Relaxed point defects in Ga2S3 (P61)

Each is one defect in a periodic cell, named by the atoms that it adds and removes. Nearby atoms may have rearranged, and its site needn't be the most stable one. Unless it was free, the lattice is the bulk crystal's, which may come from another functional.

Cu in place of one Ga atom (CuGa35S54, charge -3, atomic moments summing to 0.6 μB), relaxed in r2SCAN:
90
Lattice="9.7198 5.6117 0 0 11.2234 0 0 0 18.1397" pbc="T T T"
Ga 2.196 7.479 0.013
Ga 5.302 9.32 0.011
Ga 5.427 13.081 0.033
Ga 8.398 14.919 0.019
S 4.266 3.766 0.635
S 7.47 9.294 0.635
S 1.031 5.612 0.666
S 7.497 5.627 0.706
S 0.951 9.323 0.667
S 4.172 11.248 0.678
S 4.245 7.535 0.799
S 7.505 13.034 0.759
S 1.002 1.928 0.898
Ga 4.266 3.556 2.933
Ga 7.567 5.618 2.944
Ga 7.514 9.114 2.863
Ga 1.069 5.606 2.969
Ga 1.034 9.136 2.955
Ga 4.293 11.234 2.986
S 2.081 3.66 3.686
S 5.325 5.488 3.677
S 5.333 9.307 3.719
S 2.066 11.105 3.666
S 8.574 11.083 3.671
S 8.58 14.884 3.735
S 2.044 7.39 3.842
S 5.28 13.024 3.806
S 8.389 7.405 3.958
Ga 2.171 3.755 5.999
Ga 5.522 5.464 5.969
Ga 5.387 9.389 6.024
Ga 2.288 11.121 5.962
Ga 8.8 11.082 5.962
Ga 8.634 14.981 6.036
S 1.128 1.776 6.661
S 4.339 3.636 6.699
S 4.417 7.393 6.745
S 7.648 12.978 6.71
S 1.118 9.272 6.75
S 7.578 9.294 6.777
S 4.307 11.137 6.832
S 1.087 5.48 6.859
S 7.53 5.453 6.9
Ga 1.141 1.965 8.996
Ga 7.733 13.109 9.028
Ga 4.338 3.841 9.087
Ga 4.556 7.603 9.073
Ga 1.066 9.342 9.073
Ga 7.489 9.376 9.12
S 2.307 7.481 9.739
S 2.204 11.215 9.749
S 5.542 13.051 9.727
S 5.678 5.79 9.841
S 8.586 7.45 9.753
S 5.398 9.502 9.805
S 8.778 11.186 9.783
S 2.246 3.645 9.857
S 8.744 14.871 9.895
Ga 8.618 7.638 12.047
Ga 2.205 7.673 12.045
Ga 5.446 13.287 12.005
Ga 5.441 5.641 12.105
Ga 2.135 11.224 12.059
Ga 8.639 11.201 12.105
S 4.359 11.349 12.75
S 1.102 1.934 12.764
S 4.417 3.822 12.847
S 1.151 5.717 12.765
S 7.644 5.675 12.792
S 4.373 7.565 12.829
S 7.609 13.146 12.821
S 1.176 9.419 12.906
S 7.616 9.419 12.886
Ga 1.009 1.82 15.109
Ga 0.969 5.68 15.092
Ga 7.482 5.771 15.115
Ga 4.161 11.32 15.067
Ga 4.354 7.452 15.162
Ga 7.576 13.05 15.158
S 2.111 3.788 15.767
S 2.135 7.544 15.82
S 8.606 7.567 15.829
S 5.34 9.448 15.799
S 5.363 13.147 15.826
S 8.563 15.029 15.827
S 5.406 5.667 15.885
S 2.138 11.311 15.911
S 8.642 11.27 15.9
Ga 1.99 3.567 18.112
Cu 8.719 7.432 18.083

Cu in place of one Ga atom (CuGa35S54, charge -1, atomic moments summing to 0.8 μB), loosely relaxed in r2SCAN:
90
Lattice="9.7198 5.6117 0 0 11.2234 0 0 0 18.1397" pbc="T T T"
S 4.218 3.724 0.647
S 7.461 9.322 0.645
S 1.001 5.624 0.682
S 7.496 5.616 0.702
S 0.977 9.338 0.656
S 4.253 11.237 0.703
S 0.993 1.941 0.849
S 4.231 7.549 0.84
S 7.491 13.116 0.796
Ga 4.302 3.565 2.956
Ga 1.097 5.632 3.005
Ga 7.591 5.63 3.017
Ga 1.069 9.168 2.962
Ga 7.545 9.16 2.951
Ga 4.352 11.25 3.021
S 2.126 3.691 3.72
S 5.36 5.518 3.683
S 5.371 9.303 3.732
S 2.12 11.125 3.678
S 8.588 11.126 3.664
S 8.611 14.907 3.731
S 2.08 7.42 3.838
S 8.56 7.424 3.848
S 5.323 13.049 3.843
Ga 2.158 3.792 6.048
Ga 5.548 5.524 6.001
Ga 2.316 11.134 5.997
Ga 8.781 11.128 5.982
Ga 5.412 9.407 6.06
Ga 8.645 15.019 6.054
S 1.156 1.801 6.696
S 4.36 3.69 6.749
S 4.396 7.42 6.722
S 7.609 9.298 6.741
S 7.623 13.027 6.694
S 1.088 5.548 6.841
S 1.127 9.297 6.751
S 7.573 5.54 6.862
S 4.338 11.154 6.863
Ga 1.189 1.955 9.033
Ga 4.524 7.56 9.05
Ga 7.726 13.169 9.014
Ga 4.287 3.782 9.082
Ga 7.583 9.321 9.091
Ga 1.051 9.39 9.084
S 2.289 7.524 9.727
S 5.502 13.125 9.719
S 2.231 3.726 9.847
S 5.503 5.613 9.789
S 8.761 7.516 9.784
S 2.239 11.236 9.774
S 8.716 11.237 9.774
S 5.506 9.353 9.869
S 8.712 14.946 9.869
Ga 2.191 7.676 12.039
Ga 5.405 13.286 12.042
Ga 5.454 5.554 12.141
Cu 8.72 7.804 12.068
Ga 2.121 11.245 12.106
Ga 8.585 11.247 12.099
S 1.122 5.716 12.736
S 4.387 11.303 12.737
S 1.131 1.942 12.781
S 7.611 5.754 12.776
S 4.362 7.512 12.799
S 7.559 9.45 12.838
S 7.597 13.239 12.776
S 4.331 3.793 12.87
S 1.169 9.417 12.909
Ga 1.105 1.788 15.036
Ga 0.951 5.696 15.039
Ga 7.388 5.699 15.004
Ga 4.182 11.308 15.034
Ga 4.325 7.41 15.101
Ga 7.573 13.057 15.085
S 2.102 3.806 15.762
S 2.115 7.543 15.816
S 8.631 7.515 15.805
S 5.336 9.411 15.772
S 8.596 11.227 15.797
S 5.373 13.151 15.802
S 8.58 15.029 15.781
S 5.404 5.708 15.986
S 2.194 11.331 15.973
Ga 1.993 3.669 18.056
Ga 2.201 7.472 18.13
Ga 8.698 7.458 18.098
Ga 5.239 9.287 18.072
Ga 5.445 13.082 18.116
Ga 8.474 14.888 18.073

Cu in place of one Ga atom (CuGa35S54, charge +1, atomic moments summing to 0.8 μB), loosely relaxed in r2SCAN:
90
Lattice="9.7198 5.6117 0 0 11.2234 0 0 0 18.1397" pbc="T T T"
Ga 2.206 7.441 0.025
Ga 8.684 7.406 0.032
Ga 5.434 13.043 0.001
S 4.242 3.702 0.647
S 7.577 12.925 0.56
S 0.997 5.583 0.66
S 7.472 5.551 0.725
S 0.994 9.314 0.669
S 7.465 9.287 0.657
S 4.233 11.205 0.71
S 1.017 1.874 0.833
S 4.259 7.465 0.807
Ga 4.309 3.568 2.972
Ga 1.09 5.628 3.003
Ga 1.078 9.163 2.986
Ga 7.552 9.165 2.977
Ga 4.358 11.253 3.034
Ga 7.587 5.623 3.051
S 2.126 3.684 3.711
S 5.354 5.533 3.684
S 5.373 9.299 3.73
S 2.126 11.13 3.679
S 8.595 11.135 3.684
S 8.61 14.892 3.734
S 2.103 7.404 3.822
S 8.588 7.421 3.834
S 5.392 13.053 3.777
Ga 2.172 3.815 6.026
Ga 5.552 5.546 5.996
Ga 5.413 9.432 6.049
Ga 2.329 11.138 5.987
Ga 8.805 11.146 6.001
Ga 8.644 15.032 6.055
S 1.168 1.818 6.655
S 4.37 3.699 6.736
S 4.395 7.444 6.719
S 1.131 9.305 6.744
S 7.611 9.318 6.748
S 7.637 13.036 6.721
S 1.099 5.535 6.897
S 7.574 5.554 6.866
S 4.347 11.178 6.858
Ga 1.261 1.962 8.953
Ga 4.283 3.798 9.044
Ga 4.52 7.594 9.025
Ga 7.727 13.198 9.023
Ga 1.062 9.413 9.058
Ga 7.546 9.36 9.071
S 8.796 7.542 9.657
S 2.298 7.556 9.731
S 5.494 13.141 9.701
S 5.497 5.635 9.771
S 2.262 11.258 9.756
S 2.252 3.704 9.908
S 5.525 9.338 9.939
S 8.681 11.244 9.869
S 8.741 14.951 9.897
Cu 8.812 7.079 11.783
Ga 2.262 7.794 12.024
Ga 5.359 13.323 11.995
Ga 5.358 5.63 12.085
Ga 2.116 11.299 12.073
Ga 8.658 11.508 12.144
S 1.205 5.806 12.669
S 4.367 11.35 12.731
S 7.552 13.444 12.748
S 1.009 1.956 12.8
S 4.253 3.843 12.823
S 7.527 5.65 12.838
S 4.418 7.611 12.822
S 1.187 9.481 12.923
S 7.901 10.028 13.691
Ga 1.087 5.652 14.95
Ga 4.129 11.282 15.031
Ga 7.428 13.18 15.029
Ga 1.023 1.727 15.068
Ga 7.344 5.666 15.098
Ga 4.301 7.406 15.127
S 8.486 11.087 15.372
S 2.055 3.743 15.757
S 2.06 7.517 15.821
S 5.286 9.395 15.804
S 5.288 13.142 15.797
S 8.578 14.995 15.799
S 5.307 5.621 15.941
S 8.565 7.469 15.86
S 2.145 11.285 15.974
Ga 2.01 3.626 18.082
Ga 5.232 9.258 18.122
Ga 8.495 14.849 18.126

Cu in place of one Ga atom (CuGa35S54, charge +4, atomic moments summing to 1.4 μB), loosely relaxed in r2SCAN:
90
Lattice="9.7198 5.6117 0 0 11.2234 0 0 0 18.1397" pbc="T T T"
Ga 2.161 7.451 0.04
Ga 5.418 13.019 0.02
Ga 8.461 7.444 0.095
S 1.048 1.773 0.363
S 7.569 12.876 0.52
S 4.301 3.718 0.701
S 7.412 5.513 0.744
S 0.942 5.587 0.72
S 0.967 9.33 0.655
S 7.412 9.362 0.687
S 4.189 11.211 0.714
S 4.22 7.469 0.813
Ga 4.403 3.578 3.031
Ga 1.097 9.166 2.978
Ga 7.568 9.186 3.029
Ga 4.406 11.235 3.05
Ga 1.123 5.633 3.076
Ga 7.626 5.628 3.069
S 8.765 7.433 3.633
S 2.165 11.133 3.646
S 2.19 3.674 3.692
S 8.628 14.879 3.723
S 5.418 5.567 3.751
S 2.147 7.421 3.832
S 5.414 9.271 3.788
S 8.637 11.127 3.773
S 5.458 13.028 3.793
Ga 2.393 11.084 5.937
Ga 2.256 3.755 6.001
Ga 8.704 14.96 6.027
Ga 5.633 5.524 6.056
Ga 5.486 9.403 6.113
Ga 8.878 11.065 6.083
S 1.177 1.766 6.572
S 4.459 3.649 6.718
S 1.204 9.225 6.67
S 4.476 7.42 6.78
S 7.708 12.976 6.758
S 1.209 5.472 6.938
S 7.708 9.218 6.874
S 4.393 11.159 6.868
S 7.67 5.46 6.97
Ga 1.447 1.875 8.805
Ga 1.195 9.369 8.949
Ga 4.406 3.813 9.017
Ga 7.771 13.186 9.042
Ga 4.621 7.58 9.074
Ga 7.664 9.351 9.19
S 2.445 11.196 9.615
S 2.283 3.741 9.72
S 2.369 7.529 9.721
S 5.544 13.138 9.701
S 5.579 5.628 9.811
S 8.786 11.263 9.889
S 8.856 15 9.869
S 9.13 7.429 10.003
S 5.686 9.242 10.109
S 0.438 2.164 11.798
Ga 1.914 11.414 11.842
Ga 2.205 7.801 12.003
Ga 5.277 13.36 11.981
Ga 5.317 5.665 12.129
Ga 8.636 11.541 12.146
S 0.842 9.534 12.534
S 1.151 5.803 12.693
S 4.124 11.45 12.653
S 4.165 3.875 12.774
S 7.455 13.408 12.797
S 7.486 5.851 12.868
S 4.314 7.658 12.858
Cu 8.373 7.887 13.247
S 7.715 10.011 13.597
Ga 1.024 5.578 14.972
Ga 4.024 11.274 14.974
Ga 7.234 5.536 15.092
Ga 7.321 13.086 15.081
Ga 4.221 7.378 15.156
S 1.836 11.047 15.286
S 8.395 10.958 15.358
S 2.105 3.706 15.795
S 1.966 7.462 15.829
S 5.175 9.401 15.789
S 5.153 13.104 15.811
S 8.497 14.91 15.792
S 8.464 7.409 15.87
S 5.227 5.605 15.988
Ga 1.022 1.659 16.157
Ga 2.116 3.791 18.137
Ga 5.167 9.267 18.113
Ga 8.468 14.821 18.127

Cu in place of one Ga atom (CuGa35S54, charge +3, atomic moments summing to 2.1 μB), loosely relaxed in r2SCAN:
90
Lattice="9.7198 5.6117 0 0 11.2234 0 0 0 18.1397" pbc="T T T"
Ga 2.182 7.398 0.026
Ga 8.655 7.378 0.017
Ga 5.227 9.228 0.001
Ga 5.438 13.022 0.008
Ga 8.481 14.812 -0.001
S 7.563 12.901 0.606
S 1.039 1.767 0.741
S 4.24 3.676 0.659
S 0.973 5.53 0.66
S 7.464 5.523 0.729
S 0.986 9.269 0.686
S 7.466 9.261 0.672
S 4.23 11.179 0.71
S 4.233 7.435 0.846
Ga 4.326 3.542 2.976
Ga 1.079 5.572 2.995
Ga 7.594 5.579 3.045
Ga 1.071 9.137 3.001
Ga 7.546 9.142 2.988
Ga 4.357 11.214 3.031
S 2.135 3.643 3.703
S 5.365 5.515 3.687
S 5.372 9.255 3.738
S 2.126 11.1 3.676
S 8.591 11.118 3.689
S 8.61 14.847 3.748
S 2.118 7.351 3.82
S 8.637 7.386 3.796
S 5.365 13.012 3.832
Ga 2.204 3.785 6.012
Ga 5.545 5.551 5.997
Ga 2.325 11.14 5.979
Ga 8.788 11.151 6.004
Ga 5.422 9.417 6.054
Ga 8.66 15.021 6.062
S 1.156 1.823 6.647
S 4.399 3.691 6.741
S 4.385 7.445 6.718
S 7.637 13.045 6.742
S 1.146 5.573 6.828
S 7.603 5.593 6.825
S 1.148 9.305 6.752
S 7.628 9.315 6.757
S 4.365 11.196 6.839
Ga 1.219 1.971 8.946
Ga 4.488 7.612 9.028
Ga 4.283 3.817 9.052
Ga 1.061 9.436 9.066
Ga 7.516 9.382 9.085
Ga 7.698 13.206 9.05
S 8.758 7.556 9.67
S 5.458 13.152 9.72
S 2.177 3.811 9.779
S 5.479 5.664 9.775
S 2.268 7.578 9.752
S 2.256 11.295 9.759
S 5.469 9.396 9.898
S 8.663 11.262 9.881
S 8.708 15.012 9.859
Cu 8.749 7.068 11.792
Ga 5.345 13.327 12.02
Ga 5.323 5.629 12.093
Ga 2.253 7.798 12.05
Ga 2.107 11.331 12.077
Ga 8.638 11.504 12.165
S 1.188 5.814 12.676
S 4.345 11.348 12.744
S 0.96 1.98 12.765
S 4.188 3.842 12.791
S 4.409 7.624 12.834
S 7.537 13.448 12.759
S 7.494 5.621 12.85
S 1.148 9.509 12.927
S 7.868 10.02 13.698
Ga 0.979 1.765 15.041
Ga 1.062 5.641 14.955
Ga 4.133 11.279 15.045
Ga 7.41 13.162 15.038
Ga 7.326 5.641 15.113
Ga 4.285 7.396 15.136
S 8.463 11.07 15.381
S 2.053 3.727 15.751
S 2.043 7.502 15.831
S 8.531 7.468 15.849
S 5.262 9.384 15.826
S 5.259 13.144 15.811
S 8.559 14.973 15.817
S 2.071 11.24 15.888
S 5.296 5.628 15.986
Ga 2.017 3.597 18.081

Sb in place of one S atom (Ga36S53Sb, charge -1), loosely relaxed in r2SCAN:
90
Lattice="9.7198 5.6117 0 0 11.2234 0 0 0 18.1397" pbc="T T T"
Ga 8.697 7.461 0.008
S 4.221 3.733 0.64
S 0.976 9.334 0.645
S 1.014 5.631 0.692
S 7.499 5.614 0.719
S 7.463 9.33 0.651
S 4.253 11.241 0.685
S 1.013 1.935 0.846
S 4.229 7.555 0.843
S 7.471 13.141 0.848
Ga 4.303 3.568 2.945
Ga 1.078 9.165 2.948
Ga 1.11 5.639 3.009
Ga 7.588 5.631 3.038
Ga 7.543 9.174 2.961
Ga 4.352 11.25 3.001
S 2.118 11.127 3.639
S 2.131 3.696 3.71
S 5.346 5.528 3.657
S 5.356 9.295 3.697
S 8.596 11.139 3.65
S 8.618 14.898 3.714
S 2.085 7.429 3.844
S 8.576 7.434 3.829
S 5.315 13.049 3.833
Ga 2.316 11.152 5.949
Ga 2.165 3.794 6.035
Ga 5.521 5.523 5.973
Ga 5.397 9.42 6.022
Ga 8.777 11.124 5.967
Ga 8.653 14.989 6.034
S 1.197 1.807 6.64
S 4.367 3.69 6.745
S 4.392 7.42 6.707
S 1.128 9.32 6.748
S 7.567 9.339 6.694
S 7.634 13.024 6.708
S 1.085 5.541 6.834
S 7.571 5.535 6.764
S 4.335 11.178 6.803
Ga 1.24 1.906 9.003
Ga 4.461 7.592 9.04
Ga 7.757 13.13 9.025
Ga 4.269 3.756 9.072
Ga 7.457 9.301 9.083
Ga 1.099 9.379 9.082
Sb 8.519 7.034 9.56
S 2.24 7.457 9.722
S 5.528 13.135 9.732
S 5.41 5.62 9.807
S 5.343 9.449 9.792
S 2.37 11.176 9.752
S 8.683 11.178 9.785
S 2.248 3.675 9.882
S 8.782 14.851 9.93
Ga 2.18 7.674 12.028
Ga 8.643 7.679 12.036
Ga 5.428 13.282 12.043
Ga 5.384 5.571 12.135
Ga 2.156 11.215 12.056
Ga 8.596 11.177 12.091
S 1.128 5.719 12.742
S 1.143 1.912 12.837
S 4.365 7.541 12.797
S 4.394 11.313 12.751
S 7.613 13.159 12.802
S 4.376 3.779 12.927
S 7.568 5.692 12.868
S 1.193 9.426 12.924
S 7.718 9.422 13.072
Ga 0.939 5.71 15.041
Ga 4.182 11.323 15.047
Ga 1.093 1.786 15.112
Ga 7.364 5.694 15.126
Ga 4.319 7.443 15.105
Ga 7.579 13.045 15.109
S 2.087 3.81 15.773
S 2.121 7.56 15.808
S 5.349 9.429 15.773
S 5.378 13.158 15.816
S 8.572 15.039 15.798
S 8.614 7.518 15.85
S 5.352 5.724 16.016
S 2.192 11.309 15.985
S 8.668 11.345 15.985
Ga 1.997 3.679 18.071
Ga 2.207 7.475 18.118
Ga 5.243 9.288 18.075
Ga 5.446 13.088 18.127
Ga 8.473 14.882 18.091

Sb in place of one S atom (Ga36S53Sb, charge +1), loosely relaxed in r2SCAN:
90
Lattice="9.7198 5.6117 0 0 11.2234 0 0 0 18.1397" pbc="T T T"
Ga 2.144 7.423 0.023
Ga 8.649 7.43 0.025
Ga 5.175 9.247 0.024
Ga 5.432 13.04 0.009
S 4.217 3.696 0.658
S 0.944 5.574 0.691
S 7.457 5.569 0.716
S 0.971 9.319 0.661
S 7.418 9.297 0.66
S 4.211 11.214 0.736
S 7.534 12.987 0.682
S 0.987 1.869 0.813
S 4.198 7.445 0.817
Ga 4.293 3.573 2.983
Ga 1.073 5.628 3.031
Ga 7.57 5.633 3.044
Ga 1.07 9.173 2.981
Ga 7.524 9.165 2.981
Ga 4.342 11.259 3.056
S 2.107 3.678 3.724
S 5.34 5.54 3.71
S 2.114 11.138 3.709
S 8.565 11.134 3.679
S 8.601 14.906 3.719
S 2.083 7.415 3.833
S 8.564 7.428 3.842
S 5.349 9.299 3.762
S 5.345 13.058 3.832
Ga 2.147 3.799 6.046
Ga 5.552 5.541 6.024
Ga 2.314 11.135 6.021
Ga 8.786 11.161 5.989
Ga 8.643 15.045 6.032
Ga 5.406 9.432 6.075
S 1.141 1.807 6.731
S 1.127 9.285 6.742
S 7.595 13.061 6.651
S 4.353 3.702 6.754
S 1.095 5.563 6.842
S 4.434 7.454 6.804
S 7.615 9.315 6.767
S 7.579 5.55 6.884
S 4.328 11.153 6.924
Ga 7.712 13.243 8.943
Ga 1.266 1.964 9.04
Ga 4.284 3.794 9.064
Ga 4.604 7.605 9.114
Ga 1.069 9.385 9.051
Ga 7.633 9.434 9.07
S 2.363 7.564 9.737
S 8.802 11.339 9.672
S 5.504 13.135 9.703
S 5.534 5.61 9.802
S 8.784 7.564 9.807
S 2.26 11.233 9.777
S 2.253 3.732 9.901
S 8.752 14.946 9.888
S 5.679 9.308 10.119
Ga 2.233 7.723 12.024
Ga 8.644 11.501 11.955
Ga 5.397 13.344 12.004
Ga 5.404 5.574 12.111
Ga 2.118 11.217 12.075
Ga 8.681 7.704 12.157
S 1.166 5.746 12.642
S 7.594 13.446 12.726
S 1.149 1.942 12.847
S 7.635 5.677 12.764
S 4.352 11.369 12.762
S 4.345 3.824 12.912
S 4.38 7.515 12.861
S 1.201 9.422 12.96
Sb 7.285 9.71 13.223
Ga 0.965 5.588 14.926
Ga 7.469 13.044 14.995
Ga 1.068 1.743 15.148
Ga 7.388 5.609 15.052
Ga 4.109 11.269 15.069
Ga 4.254 7.327 15.166
S 8.431 10.952 15.352
S 2.07 3.749 15.777
S 2.01 7.434 15.818
S 8.578 7.445 15.829
S 5.321 13.089 15.809
S 8.571 14.921 15.785
S 5.193 9.347 15.856
S 5.38 5.609 15.97
S 2.12 11.241 15.988
Ga 1.984 3.642 18.107
Ga 8.468 14.851 18.115

Sb in place of one S atom (Ga36S53Sb, charge +3), loosely relaxed in r2SCAN:
90
Lattice="9.7198 5.6117 0 0 11.2234 0 0 0 18.1397" pbc="T T T"
Ga 2.162 7.487 0.029
Ga 5.385 13.03 0.098
S 0.917 9.361 0.636
S 4.15 3.676 0.705
S 0.971 5.613 0.718
S 7.313 9.475 0.746
S 4.085 11.243 0.73
S 7.497 13.025 0.74
S 7.351 5.541 0.79
S 4.225 7.477 0.789
Ga 8.511 7.515 1.062
Ga 4.218 3.549 3.022
Ga 0.998 9.187 2.963
Ga 7.403 5.482 3.114
Ga 1.078 5.651 3.058
Ga 7.338 9.426 3.06
Ga 4.224 11.271 3.057
S 8.572 7.483 3.386
S 2.031 3.668 3.738
S 5.209 5.559 3.718
S 1.998 11.175 3.681
S 8.553 11.235 3.749
S 2.06 7.46 3.822
S 5.222 9.297 3.793
S 5.304 13.034 3.819
S 8.545 14.854 3.774
Ga 5.46 5.537 6.032
Ga 2.23 11.145 6.002
Ga 2.107 3.799 6.079
Ga 5.321 9.452 6.123
Ga 8.755 11.171 6.06
Ga 8.584 15.017 6.102
S 1.072 1.819 6.703
S 4.344 3.651 6.74
S 7.563 5.668 6.68
S 4.308 7.443 6.723
S 1.074 9.286 6.748
S 7.555 9.302 6.738
S 7.561 13.038 6.791
S 1.071 5.567 6.886
S 4.256 11.215 6.871
Ga 1.283 1.918 9.002
Ga 4.292 3.717 9.05
Ga 4.472 7.555 9.01
Ga 7.522 9.299 9.062
Ga 1.048 9.358 9.06
Ga 7.762 13.142 9.083
S 5.505 5.584 9.688
S 8.767 7.434 9.696
S 2.265 7.473 9.713
S 2.297 11.186 9.715
S 8.728 11.139 9.825
S 5.542 13.117 9.829
S 2.258 3.713 9.857
S 5.505 9.271 9.941
S 8.752 14.894 9.951
Ga 5.545 5.722 11.941
Ga 8.882 7.544 11.976
Ga 2.218 7.698 11.987
Ga 2.225 11.189 12.016
Ga 8.78 11.112 12.118
Ga 5.596 13.226 12.109
S 1.345 2.015 12.586
S 7.735 5.649 12.652
S 1.281 5.653 12.727
S 4.447 11.339 12.744
S 4.405 7.533 12.796
S 1.266 9.429 12.946
S 7.742 12.973 12.927
S 7.769 9.253 12.993
S 4.977 3.905 13.235
Ga 6.761 4.813 14.614
Ga 1.224 2.128 14.923
Ga 1.293 5.706 15.014
Ga 4.058 11.341 15.02
Ga 4.36 7.475 15.108
Ga 7.56 12.767 15.231
Sb 8.474 8.64 15.488
S 2.551 3.941 15.719
S 2.009 11.437 15.744
S 8.46 14.845 15.723
S 2.142 7.639 15.816
S 5.229 9.514 15.809
S 5.395 13.031 15.886
S 8.95 11.062 15.988
S 5.733 6.042 16.111
S 0.573 2.006 17.915
Ga 1.999 3.757 17.987
Ga 5.112 9.32 18.137
Ga 8.405 14.878 18.094

Sb in place of one S atom (Ga36S53Sb, atomic moments summing to 0.5 μB), loosely relaxed in r2SCAN:
90
Lattice="9.7198 5.6117 0 0 11.2234 0 0 0 18.1397" pbc="T T T"
Ga 2.185 7.458 0.005
Ga 8.658 7.464 -0.001
Ga 5.187 9.269 0.003
S 4.212 3.725 0.647
S 0.974 5.615 0.68
S 7.471 5.606 0.705
S 0.981 9.338 0.658
S 7.427 9.331 0.655
S 4.23 11.242 0.724
S 0.984 1.922 0.815
S 7.495 13.103 0.79
S 4.216 7.489 0.854
Ga 4.294 3.568 2.961
Ga 1.087 5.627 3.006
Ga 7.58 5.631 3.024
Ga 1.07 9.168 2.966
Ga 7.541 9.16 2.961
Ga 4.346 11.258 3.039
S 2.112 3.678 3.714
S 5.348 5.525 3.686
S 5.363 9.299 3.731
S 2.115 11.13 3.689
S 8.579 11.127 3.666
S 8.605 14.905 3.719
S 2.07 7.414 3.841
S 8.563 7.423 3.845
S 5.32 13.057 3.851
Ga 2.156 3.786 6.034
Ga 5.552 5.513 5.997
Ga 5.416 9.402 6.046
Ga 2.32 11.118 5.997
Ga 8.785 11.13 5.976
Ga 8.644 15.013 6.035
S 1.154 1.788 6.693
S 4.358 3.677 6.742
S 4.411 7.418 6.732
S 1.127 9.279 6.741
S 7.615 9.288 6.743
S 7.612 13.026 6.674
S 1.089 5.534 6.845
S 7.575 5.526 6.864
S 4.338 11.128 6.887
Ga 1.266 1.926 9.005
Ga 4.541 7.557 9.043
Ga 7.735 13.173 8.98
Ga 4.287 3.753 9.063
Ga 1.072 9.366 9.061
Ga 7.606 9.37 9.062
S 2.313 7.51 9.726
S 8.772 7.463 9.684
S 8.778 11.257 9.715
S 5.518 13.108 9.715
S 5.499 5.588 9.782
S 2.274 11.21 9.762
S 2.24 3.701 9.868
S 8.747 14.922 9.873
S 5.578 9.292 9.954
Ga 8.635 7.6 12.022
Ga 2.203 7.681 12.027
Ga 8.614 11.334 12.042
Ga 5.441 13.309 12.03
Ga 5.399 5.54 12.109
Ga 2.148 11.216 12.079
S 7.631 5.57 12.74
S 1.146 5.74 12.72
S 1.117 1.922 12.784
S 4.366 7.487 12.825
S 4.383 11.339 12.756
S 7.625 13.339 12.76
S 4.325 3.782 12.878
S 1.204 9.417 12.933
Sb 7.274 9.462 13.126
Ga 0.942 5.711 15.023
Ga 7.419 5.673 15.033
Ga 1.083 1.821 15.09
Ga 4.307 7.395 15.141
Ga 4.161 11.333 15.065
Ga 7.567 13.087 15.064
S 2.092 3.819 15.755
S 2.102 7.538 15.824
S 8.6 7.519 15.813
S 5.247 9.412 15.848
S 8.59 11.261 15.808
S 5.37 13.16 15.81
S 8.608 15.03 15.789
S 5.413 5.671 15.953
S 2.152 11.326 15.954
Ga 1.985 3.673 18.065
Ga 5.441 13.079 18.131
Ga 8.476 14.887 18.093

Sb in place of one S atom (Ga36S53Sb, charge +2, atomic moments summing to 0.6 μB), loosely relaxed in r2SCAN:
90
Lattice="9.7198 5.6117 0 0 11.2234 0 0 0 18.1397" pbc="T T T"
Ga 2.185 7.471 0.018
Ga 5.419 13.05 0.011
S 4.106 3.64 0.683
S 0.965 5.601 0.717
S 0.966 9.35 0.681
S 4.151 11.244 0.711
S 7.329 5.55 0.797
S 4.232 7.49 0.832
S 7.347 9.474 0.768
S 7.48 13.117 0.796
Ga 8.503 7.501 1.076
Ga 4.217 3.53 2.995
Ga 1.024 9.162 2.983
Ga 4.256 11.26 3.039
Ga 7.409 5.459 3.119
Ga 1.078 5.631 3.052
Ga 7.347 9.4 3.075
S 8.586 7.459 3.401
S 2.038 3.654 3.744
S 5.215 5.533 3.72
S 2.031 11.147 3.685
S 5.233 9.283 3.81
S 8.555 11.213 3.757
S 5.293 13.03 3.84
S 8.566 14.84 3.783
S 2.058 7.425 3.854
Ga 5.465 5.52 6.039
Ga 2.254 11.129 6.006
Ga 2.122 3.779 6.09
Ga 5.333 9.425 6.147
Ga 8.766 11.157 6.066
Ga 8.598 15.005 6.113
S 1.085 1.793 6.698
S 7.573 5.663 6.668
S 1.091 9.272 6.748
S 7.567 9.289 6.745
S 4.351 3.648 6.753
S 4.321 7.419 6.752
S 7.584 13.023 6.793
S 1.075 5.54 6.901
S 4.277 11.2 6.875
Ga 1.272 1.893 9.007
Ga 4.299 3.713 9.08
Ga 4.479 7.51 9.056
Ga 1.053 9.329 9.068
Ga 7.522 9.293 9.076
Ga 7.749 13.109 9.101
S 5.517 5.564 9.748
S 2.257 7.446 9.733
S 8.749 7.413 9.68
S 2.296 11.159 9.712
S 5.519 13.066 9.748
S 2.231 3.705 9.817
S 5.494 9.269 9.921
S 8.706 11.121 9.873
S 8.727 14.911 9.895
Ga 8.823 7.487 11.964
Ga 2.217 7.654 12.02
Ga 2.268 11.137 12.028
Ga 5.484 13.235 12.038
Ga 5.433 5.554 12.061
Ga 8.697 11.12 12.196
S 1.321 1.94 12.546
S 7.694 5.597 12.723
S 4.501 11.244 12.704
S 1.212 5.66 12.757
S 4.404 7.496 12.798
S 4.504 3.76 12.942
S 1.231 9.404 12.913
S 7.67 13.06 12.851
S 7.81 9.187 13.072
Ga 1.326 2.036 14.859
Ga 7.443 5.72 15.014
Ga 4.238 11.332 14.99
Ga 1.134 5.768 15.052
Ga 4.355 7.463 15.116
Ga 7.623 13.063 15.159
Sb 8.615 8.284 15.581
S 2.448 3.991 15.697
S 2.155 7.661 15.827
S 5.354 9.451 15.815
S 2.204 11.435 15.772
S 5.432 13.141 15.828
S 8.649 15.078 15.818
S 5.465 5.738 15.968
S 8.81 11.309 15.981
S 0.567 1.924 17.915
Ga 1.962 3.74 17.94
Ga 5.151 9.3 18.128
Ga 8.464 14.917 18.121
